Relaxed structures from a DFT study of EtSH adsorbed on hydroxylated monoclinic HfO2(-111), with 2.3 terminal OH and 2.3 bridging OH per nm²

They can include metastable forms and reference structures, such as a clean host or a free molecule. Learned potentials proposed many of the starting structures, and made any amorphous part.

A slab (C2H18Hf36O78S), relaxed in r2SCAN+rVV10 with the first 45 atoms held:
135
Lattice="11.8704 0 0 -4.9449 11.0328 0 0 0 32" pbc="T T F"
H 5.751 0.775 5.004
H 0.148 4.439 5
H 6.411 8.122 5.001
O 6.536 0.742 5.556
O 0.933 4.409 5.553
O 7.196 8.091 5.554
H 7.313 2.317 5.789
H 1.708 5.995 5.787
H -3.897 9.674 5.787
O 7.827 3.063 6.194
O 2.221 6.74 6.193
O -3.384 10.418 6.194
O 10.59 0.437 6.717
O 4.985 4.115 6.717
O -0.62 7.793 6.717
O 4.18 0.523 6.891
O -1.425 4.201 6.891
O 4.84 7.878 6.891
O 1.743 1.992 7.309
Hf 9.5 2.307 7.263
O 8.008 5.67 7.308
Hf 3.895 5.984 7.263
O 2.403 9.348 7.307
Hf -1.71 9.662 7.263
Hf 6.26 0.164 7.485
O 8.253 0.694 7.528
Hf 3.756 2.563 7.468
Hf 0.655 3.841 7.484
O 2.648 4.372 7.528
Hf -1.849 6.241 7.467
Hf 6.92 7.519 7.484
O -2.957 8.05 7.527
Hf 4.416 9.918 7.467
Hf 0.508 0.409 7.787
Hf 6.774 4.087 7.787
Hf 1.168 7.764 7.787
O 5.817 2.115 8.188
O 0.213 5.793 8.187
O 6.478 9.47 8.187
O -0.555 2.245 8.378
O 5.71 5.923 8.378
O 0.104 9.6 8.378
O 8.502 3.201 8.729
O 2.897 6.879 8.728
O -2.708 10.556 8.728
O 3.703 2.765 9.434
O -1.908 6.446 9.433
O 4.359 10.128 9.441
O 6.621 0.148 9.797
O 1.007 3.825 9.781
O 7.271 7.51 9.792
O 0.206 0.298 9.941
O 6.471 3.974 9.941
O 0.865 7.656 9.938
Hf 5.499 1.973 10.298
Hf -0.116 5.654 10.294
Hf 6.136 9.344 10.318
Hf -0.268 2.276 10.543
Hf 5.998 5.957 10.541
Hf 0.396 9.636 10.544
O 4.225 0.414 10.612
O -1.383 4.092 10.614
O 4.88 7.766 10.617
O 9.629 1.681 10.686
O 4.021 5.357 10.673
O -1.587 9.038 10.675
Hf -2.697 10.851 10.747
Hf 8.511 3.492 10.752
Hf 2.904 7.171 10.751
Hf 8.381 0.108 11.019
Hf 2.758 3.796 10.979
Hf -2.852 7.474 10.982
O 1.773 1.796 11.349
O 8.035 5.474 11.35
O 2.427 9.148 11.364
O 7.242 1.946 11.519
O 1.625 5.623 11.498
O -3.974 9.308 11.518
O 4.551 3.004 11.847
O -1.059 6.686 11.845
O 5.207 10.342 11.887
O -0.271 2.552 12.568
O 5.99 6.219 12.573
O 0.371 9.893 12.575
O 8.797 3.542 12.917
O 3.187 7.177 12.905
O -2.4 10.886 12.913
O 2.428 3.663 13.079
O -3.186 7.339 13.085
O 3.085 11.009 13.124
Hf 1.473 1.688 13.496
Hf 7.735 5.361 13.505
Hf 2.122 9.027 13.509
O 5.591 1.396 13.749
O -0.012 5.08 13.735
Hf 7.588 1.935 13.809
Hf 4.492 3.213 13.81
Hf 1.981 5.604 13.796
Hf -1.115 6.894 13.807
O 6.26 8.749 13.802
Hf -3.624 9.294 13.778
Hf 5.138 10.575 13.923
O 0.254 0.108 13.991
Hf -1.262 3.482 14.02
O 6.504 3.777 14.004
Hf 4.995 7.138 14.029
O 0.895 7.45 14.007
Hf -0.599 10.827 14.037
O 9.66 1.609 14.395
O 4.056 5.245 14.412
O -1.563 8.928 14.408
O 3.257 1.667 14.577
O -2.345 5.351 14.575
O 3.893 8.953 14.554
O 0.424 2.732 15.086
O 6.676 6.377 15.105
O 1.069 10.065 15.1
H 0.94 3.49 15.479
H 7.2 7.109 15.506
H 1.587 10.815 15.498
O 7.304 1.331 15.734
O 1.695 5.009 15.728
O -3.881 8.73 15.759
H 8.085 1.254 16.288
H 2.491 4.969 16.265
H -3.066 8.689 16.269
H 6.476 9.459 16.458
H 0.263 0.938 16.58
S 5.441 10.329 16.71
H 10.009 2.197 16.955
C 11.441 0.638 17.364
C 10.582 1.809 17.8
H 0.126 0.223 18.206
H -0.656 2.617 18.171
H 9.883 1.526 18.59

A slab (C2H18Hf36O78S), relaxed in r2SCAN+rVV10 with the first 45 atoms held:
135
Lattice="11.8704 0 0 -4.9449 11.0328 0 0 0 32" pbc="T T F"
H 5.751 0.775 5.004
H 0.148 4.439 5
H 6.411 8.122 5.001
O 6.536 0.742 5.556
O 0.933 4.409 5.553
O 7.196 8.091 5.554
H 7.313 2.317 5.789
H 1.708 5.995 5.787
H -3.897 9.674 5.787
O 7.827 3.063 6.194
O 2.221 6.74 6.193
O -3.384 10.418 6.194
O 10.59 0.437 6.717
O 4.985 4.115 6.717
O -0.62 7.793 6.717
O 4.18 0.523 6.891
O -1.425 4.201 6.891
O 4.84 7.878 6.891
O 1.743 1.992 7.309
Hf 9.5 2.307 7.263
O 8.008 5.67 7.308
Hf 3.895 5.984 7.263
O 2.403 9.348 7.307
Hf -1.71 9.662 7.263
Hf 6.26 0.164 7.485
O 8.253 0.694 7.528
Hf 3.756 2.563 7.468
Hf 0.655 3.841 7.484
O 2.648 4.372 7.528
Hf -1.849 6.241 7.467
Hf 6.92 7.519 7.484
O -2.957 8.05 7.527
Hf 4.416 9.918 7.467
Hf 0.508 0.409 7.787
Hf 6.774 4.087 7.787
Hf 1.168 7.764 7.787
O 5.817 2.115 8.188
O 0.213 5.793 8.187
O 6.478 9.47 8.187
O -0.555 2.245 8.378
O 5.71 5.923 8.378
O 0.104 9.6 8.378
O 8.502 3.201 8.729
O 2.897 6.879 8.728
O -2.708 10.556 8.728
O 3.703 2.767 9.435
O -1.907 6.448 9.433
O 4.359 10.129 9.44
O 6.621 0.149 9.797
O 1.009 3.825 9.782
O 7.271 7.509 9.791
O 0.206 0.3 9.942
O 6.472 3.975 9.941
O 0.864 7.655 9.938
Hf 5.498 1.975 10.298
Hf -0.114 5.653 10.293
Hf 6.137 9.343 10.317
Hf -0.266 2.277 10.546
Hf 5.998 5.957 10.542
Hf 0.395 9.636 10.543
O 4.224 0.415 10.609
O -1.383 4.092 10.608
O 4.881 7.765 10.615
O 9.63 1.681 10.691
O 4.022 5.356 10.676
O -1.587 9.039 10.677
Hf -2.697 10.853 10.748
Hf 8.512 3.495 10.752
Hf 2.904 7.168 10.75
Hf 8.381 0.108 11.016
Hf 2.757 3.795 10.983
Hf -2.851 7.474 10.981
O 8.035 5.476 11.35
O 1.773 1.797 11.353
O 2.426 9.146 11.36
O 7.242 1.948 11.518
O 1.626 5.623 11.498
O -3.974 9.308 11.516
O 4.553 3.003 11.85
O -1.059 6.682 11.846
O 5.203 10.333 11.886
O -0.265 2.566 12.57
O 5.993 6.223 12.575
O 0.374 9.899 12.573
O 8.799 3.549 12.915
O 3.189 7.18 12.906
O -2.398 10.887 12.914
O 2.432 3.666 13.085
O -3.186 7.34 13.087
O 3.081 11.007 13.117
Hf 1.47 1.69 13.506
Hf 7.739 5.363 13.506
Hf 2.12 9.028 13.5
O -0.008 5.081 13.747
O 5.595 1.398 13.755
Hf 7.593 1.937 13.8
Hf 4.495 3.214 13.812
Hf 1.983 5.604 13.805
Hf -1.112 6.893 13.807
O 6.262 8.75 13.814
Hf -3.619 9.297 13.772
Hf 5.133 10.568 13.919
O 0.25 0.106 13.971
Hf -1.261 3.478 14.03
O 6.507 3.78 14.006
Hf 4.996 7.141 14.028
O 0.897 7.452 14.009
Hf -0.598 10.829 14.036
O 9.658 1.607 14.368
O 4.063 5.249 14.418
O -1.552 8.927 14.401
O 3.26 1.667 14.575
O -2.343 5.352 14.577
O 3.886 8.962 14.556
O 0.413 2.714 15.098
O 6.681 6.385 15.112
O 1.075 10.072 15.102
H 0.928 3.458 15.506
H 7.199 7.116 15.515
H 1.592 10.834 15.48
O 7.328 1.324 15.729
O 1.706 5.019 15.737
O -3.846 8.795 15.771
H -3.004 8.742 16.235
H 8.127 1.274 16.262
H 2.504 4.969 16.269
H 6.869 9.997 16.447
S 5.659 10.6 16.701
H 5.049 8.28 16.843
H 2.881 9.532 16.933
C 4.926 9.136 17.511
C 3.466 9.375 17.838
H 3.054 8.508 18.359
H 5.514 8.947 18.409
H 3.347 10.245 18.487

A slab (C2H18Hf36O78S), relaxed in r2SCAN+rVV10 with the first 45 atoms held:
135
Lattice="11.8704 0 0 -4.9449 11.0328 0 0 0 32" pbc="T T F"
H 5.751 0.775 5.004
H 0.148 4.439 5
H 6.411 8.122 5.001
O 6.536 0.742 5.556
O 0.933 4.409 5.553
O 7.196 8.091 5.554
H 7.313 2.317 5.789
H 1.708 5.995 5.787
H -3.897 9.674 5.787
O 7.827 3.063 6.194
O 2.221 6.74 6.193
O -3.384 10.418 6.194
O 10.59 0.437 6.717
O 4.985 4.115 6.717
O -0.62 7.793 6.717
O 4.18 0.523 6.891
O -1.425 4.201 6.891
O 4.84 7.878 6.891
O 1.743 1.992 7.309
Hf 9.5 2.307 7.263
O 8.008 5.67 7.308
Hf 3.895 5.984 7.263
O 2.403 9.348 7.307
Hf -1.71 9.662 7.263
Hf 6.26 0.164 7.485
O 8.253 0.694 7.528
Hf 3.756 2.563 7.468
Hf 0.655 3.841 7.484
O 2.648 4.372 7.528
Hf -1.849 6.241 7.467
Hf 6.92 7.519 7.484
O -2.957 8.05 7.527
Hf 4.416 9.918 7.467
Hf 0.508 0.409 7.787
Hf 6.774 4.087 7.787
Hf 1.168 7.764 7.787
O 5.817 2.115 8.188
O 0.213 5.793 8.187
O 6.478 9.47 8.187
O -0.555 2.245 8.378
O 5.71 5.923 8.378
O 0.104 9.6 8.378
O 8.502 3.201 8.729
O 2.897 6.879 8.728
O -2.708 10.556 8.728
O 3.702 2.765 9.434
O -1.907 6.446 9.433
O 4.359 10.128 9.441
O 6.621 0.148 9.796
O 1.008 3.825 9.781
O 7.271 7.509 9.792
O 0.206 0.299 9.941
O 6.471 3.974 9.941
O 0.866 7.657 9.938
Hf 5.498 1.974 10.298
Hf -0.116 5.654 10.293
Hf 6.137 9.344 10.318
Hf -0.268 2.276 10.543
Hf 5.998 5.957 10.541
Hf 0.396 9.636 10.545
O 4.225 0.414 10.612
O -1.382 4.092 10.614
O 4.881 7.766 10.617
O 9.628 1.681 10.685
O 4.021 5.358 10.674
O -1.587 9.038 10.675
Hf -2.697 10.851 10.748
Hf 8.511 3.492 10.752
Hf 2.904 7.171 10.751
Hf 8.381 0.108 11.018
Hf 2.758 3.796 10.979
Hf -2.852 7.474 10.981
O 1.773 1.796 11.349
O 8.036 5.474 11.35
O 2.428 9.148 11.365
O 7.241 1.946 11.518
O 1.626 5.623 11.497
O -3.974 9.308 11.518
O 4.551 3.004 11.848
O -1.058 6.686 11.845
O 5.207 10.342 11.886
O -0.273 2.55 12.569
O 5.991 6.219 12.572
O 0.373 9.895 12.576
O 8.798 3.54 12.917
O 3.188 7.179 12.906
O -2.4 10.886 12.914
O 2.428 3.663 13.079
O -3.186 7.338 13.084
O 3.087 11.011 13.124
Hf 1.473 1.689 13.496
Hf 7.735 5.361 13.505
Hf 2.123 9.028 13.51
O -0.012 5.08 13.736
O 5.591 1.396 13.751
Hf 7.588 1.935 13.809
Hf 4.492 3.213 13.81
Hf 1.982 5.605 13.797
Hf -1.115 6.893 13.806
O 6.259 8.749 13.799
Hf -3.624 9.292 13.78
Hf 5.139 10.576 13.92
O 0.254 0.107 13.986
Hf -1.262 3.48 14.022
O 6.504 3.777 14.004
Hf 4.995 7.138 14.028
O 0.895 7.45 14.006
Hf -0.599 10.826 14.037
O 9.659 1.61 14.404
O 4.057 5.245 14.411
O -1.561 8.927 14.408
O 3.256 1.667 14.578
O -2.344 5.35 14.574
O 3.894 8.955 14.557
O 0.422 2.732 15.087
O 6.677 6.378 15.104
O 1.07 10.066 15.101
H 0.94 3.487 15.48
H 7.203 7.112 15.501
H 1.588 10.815 15.499
O 7.304 1.332 15.735
O 1.698 5.013 15.729
O -3.875 8.721 15.757
H 8.094 1.259 16.277
H 2.493 4.974 16.266
H -3.052 8.662 16.251
H 0.479 0.668 16.532
H 6.372 9.38 16.496
S 5.438 10.355 16.702
C 11.595 0.543 17.306
H 11.051 1.486 17.372
C 0.322 0.137 18.639
H -4.092 10.221 18.551
H 1.033 0.895 18.974
H 11.423 0.024 19.404

A slab (C2H18Hf36O78S), relaxed in r2SCAN+rVV10 with the first 45 atoms held:
135
Lattice="11.8704 0 0 -4.9449 11.0328 0 0 0 32" pbc="T T F"
H 5.751 0.775 5.004
H 0.148 4.439 5
H 6.411 8.122 5.001
O 6.536 0.742 5.556
O 0.933 4.409 5.553
O 7.196 8.091 5.554
H 7.313 2.317 5.789
H 1.708 5.995 5.787
H -3.897 9.674 5.787
O 7.827 3.063 6.194
O 2.221 6.74 6.193
O -3.384 10.418 6.194
O 10.59 0.437 6.717
O 4.985 4.115 6.717
O -0.62 7.793 6.717
O 4.18 0.523 6.891
O -1.425 4.201 6.891
O 4.84 7.878 6.891
O 1.743 1.992 7.309
Hf 9.5 2.307 7.263
O 8.008 5.67 7.308
Hf 3.895 5.984 7.263
O 2.403 9.348 7.307
Hf -1.71 9.662 7.263
Hf 6.26 0.164 7.485
O 8.253 0.694 7.528
Hf 3.756 2.563 7.468
Hf 0.655 3.841 7.484
O 2.648 4.372 7.528
Hf -1.849 6.241 7.467
Hf 6.92 7.519 7.484
O -2.957 8.05 7.527
Hf 4.416 9.918 7.467
Hf 0.508 0.409 7.787
Hf 6.774 4.087 7.787
Hf 1.168 7.764 7.787
O 5.817 2.115 8.188
O 0.213 5.793 8.187
O 6.478 9.47 8.187
O -0.555 2.245 8.378
O 5.71 5.923 8.378
O 0.104 9.6 8.378
O 8.502 3.201 8.729
O 2.897 6.879 8.728
O -2.708 10.556 8.728
O 3.703 2.766 9.434
O -1.907 6.446 9.433
O 4.359 10.129 9.441
O 6.622 0.148 9.797
O 1.007 3.825 9.781
O 7.271 7.51 9.792
O 0.206 0.299 9.941
O 6.471 3.974 9.941
O 0.865 7.657 9.939
Hf 5.499 1.974 10.298
Hf -0.116 5.653 10.293
Hf 6.136 9.345 10.319
Hf -0.267 2.276 10.543
Hf 5.998 5.957 10.541
Hf 0.396 9.636 10.544
O 4.225 0.415 10.61
O -1.383 4.092 10.615
O 4.88 7.766 10.616
O 9.629 1.681 10.686
O 4.021 5.357 10.674
O -1.587 9.038 10.675
Hf -2.696 10.852 10.747
Hf 8.51 3.492 10.752
Hf 2.904 7.171 10.751
Hf 8.381 0.108 11.02
Hf 2.758 3.796 10.979
Hf -2.852 7.474 10.98
O 1.773 1.797 11.349
O 8.035 5.473 11.35
O 2.428 9.148 11.365
O 7.241 1.946 11.519
O 1.625 5.622 11.497
O -3.974 9.309 11.518
O 4.551 3.003 11.848
O -1.059 6.686 11.845
O 5.207 10.341 11.888
O -0.272 2.55 12.568
O 5.991 6.222 12.572
O 0.372 9.897 12.575
O 8.797 3.539 12.917
O 3.187 7.176 12.904
O -2.398 10.887 12.912
O 2.428 3.663 13.079
O -3.186 7.339 13.083
O 3.088 11.012 13.126
Hf 1.472 1.689 13.498
Hf 7.734 5.362 13.505
Hf 2.122 9.027 13.508
O -0.012 5.082 13.735
O 5.593 1.397 13.754
Hf 7.589 1.935 13.812
Hf 4.492 3.213 13.811
Hf 1.982 5.604 13.796
Hf -1.115 6.895 13.806
O 6.26 8.751 13.805
Hf -3.622 9.294 13.773
Hf 5.14 10.574 13.927
O 0.256 0.107 13.985
Hf -1.263 3.483 14.017
O 6.504 3.778 14.004
Hf 4.995 7.139 14.03
O 0.895 7.451 14.006
Hf -0.598 10.827 14.038
O 9.663 1.612 14.408
O 4.056 5.245 14.412
O -1.563 8.93 14.409
O 3.892 8.951 14.548
O 3.256 1.667 14.578
O -2.345 5.352 14.573
O 0.421 2.734 15.087
O 6.677 6.377 15.104
O 1.071 10.065 15.1
H 0.94 3.49 15.48
H 7.198 7.11 15.507
H 1.59 10.812 15.501
O 7.309 1.334 15.738
O 1.697 5.01 15.727
O -3.881 8.728 15.755
H 8.1 1.266 16.279
H 2.492 4.972 16.265
H -3.067 8.698 16.267
H 6.575 9.559 16.474
H 1.355 0.393 16.611
H 11.057 1.588 16.721
S 5.455 10.329 16.711
C 11.254 0.764 17.403
C 0.876 0.57 17.575
H 1.316 1.472 18.005
H -3.848 10.762 18.235
H 10.772 0.965 18.36
